Relaxed structures: P-6m2 InSe(0001) on P63/mmc MnTe(0001)

2 cells of InSe(0001) on 2 of MnTe(0001), with [1-210] along [2-1-10]; the film is strained by +2.1% and +2.1% in the plane and −1.3% along its normal. The learned potential PET-MAD placed the film on the substrate, for up to three pairs of terminations. DFT then relaxed up to 6 Å on each side of the interface, with the rest of the substrate held and the rest of the film rigid, and the same atoms of each slab alone.

The interface (16 In, 14 Mn, 16 Se and 14 Te atoms), relaxed in r2SCAN+rVV10:
60
Lattice="-2.0563 3.5617 0 -6.169 -3.5617 0 0 0 71.68" pbc="T T F"
Te -4.399 -2.536 7.33
Mn -4.526 -0.231 8.877
Mn -5.954 -3.433 9.327
Te -2.032 -1.171 10.533
Te -6.174 -1.188 11.055
Mn -4.019 0.064 12.472
Mn -0.094 -0.051 12.604
Te -4.113 -2.374 14.277
Te -2.056 1.187 14.277
Mn -4.113 0 15.92
Mn 0 0 15.92
Te -6.169 -1.187 17.563
Te -2.056 -1.187 17.563
Mn -4.113 0 19.206
Mn 0 0 19.206
Te -4.113 -2.374 20.848
Te -2.056 1.187 20.848
Mn -4.113 0 22.491
Mn 0 0 22.491
Te -6.169 -1.187 24.134
Te -2.056 -1.187 24.134
Mn -4.037 0.045 25.763
Mn -0.098 -0.053 25.909
Te -4.103 -2.365 27.274
Te -2.079 1.177 27.769
Mn -4.29 -0.097 28.91
Mn -5.77 -3.317 29.375
Te -5.87 -1.001 30.852
Se -3.912 -2.233 34.108
Se -1.879 1.318 34.084
In -5.982 -3.426 35.299
In -3.925 0.134 35.329
In -5.984 -3.428 38.1
In -3.925 0.135 38.113
Se -3.925 -2.239 39.322
Se -1.869 1.323 39.322
Se -5.988 -3.424 42.422
Se -3.932 0.137 42.422
In -5.988 -1.049 43.641
In -1.876 -1.049 43.641
In -5.983 -1.053 46.433
In -1.87 -1.053 46.433
Se -5.984 -3.426 47.654
Se -3.928 0.135 47.654
Se -3.929 -2.237 50.755
Se -1.873 1.324 50.755
In -5.986 -3.424 51.974
In -3.93 0.138 51.974
In -5.981 -3.428 54.766
In -3.925 0.134 54.766
Se -3.925 -2.239 55.989
Se -1.869 1.323 55.989
Se -5.988 -3.424 59.09
Se -3.932 0.137 59.09
In -5.988 -1.049 60.309
In -1.876 -1.049 60.309
In -5.988 -1.06 63.101
In -1.875 -1.06 63.101
Se -5.989 -3.433 64.324
Se -3.933 0.129 64.324

The strained slab of P-6m2 InSe(0001) alone (16 In and 16 Se atoms), relaxed in r2SCAN+rVV10:
32
Lattice="-2.0563 3.5617 0 -6.169 -3.5617 0 0 0 44.8" pbc="T T F"
Se -3.926 -2.236 7.278
Se -1.869 1.326 7.278
In -5.982 -3.423 8.5
In -3.924 0.14 8.501
In -5.987 -3.429 11.301
In -3.929 0.132 11.3
Se -3.93 -2.241 12.52
Se -1.874 1.321 12.52
Se -5.993 -3.426 15.62
Se -3.937 0.136 15.62
In -5.994 -1.051 16.839
In -1.881 -1.051 16.839
In -5.988 -1.055 19.631
In -1.876 -1.055 19.631
Se -5.989 -3.428 20.853
Se -3.933 0.134 20.853
Se -3.934 -2.239 23.953
Se -1.878 1.323 23.953
In -5.991 -3.426 25.172
In -3.935 0.136 25.172
In -5.986 -3.429 27.964
In -3.93 0.132 27.964
Se -3.93 -2.241 29.187
Se -1.874 1.321 29.187
Se -5.993 -3.426 32.288
Se -3.937 0.136 32.288
In -5.994 -1.051 33.507
In -1.881 -1.051 33.507
In -5.993 -1.062 36.299
In -1.881 -1.062 36.299
Se -5.995 -3.435 37.522
Se -3.938 0.127 37.522
